Relaxed structures: Au3Zn with Ga on 2 of 8 Zn sites

The cell and atoms relaxed within their starting symmetry. The learned potential PET-MAD chose the sites of any additives.

The crystal (Au24Ga2Zn6), relaxed in r2SCAN:
{"group": "F222", "cell": {"a": 7.981, "b": 8.029, "c": 33.429}, "sites": [["Au", "8e", 0.1783, 0, 0], ["Au", "8f", 0, 0.1756, 0.5], ["Au", "8g", 0, 0, 0.1906], ["Au", "8g", 0, 0, 0.3095], ["Au", "8h", 0.25, 0.25, 0.0593], ["Au", "8h", 0.25, 0.25, 0.5593], ["Au", "8i", 0.25, 0.0695, 0.25], ["Au", "8j", 0.0696, 0.25, 0.75], ["Au", "16k", 0.0011, 0.2482, 0.125], ["Au", "16k", 0.2471, 0.001, 0.6259], ["Ga", "8g", 0, 0, 0.0689], ["Zn", "8g", 0, 0, 0.4313], ["Zn", "8h", 0.25, 0.25, 0.1822], ["Zn", "8h", 0.25, 0.25, 0.6821]]}
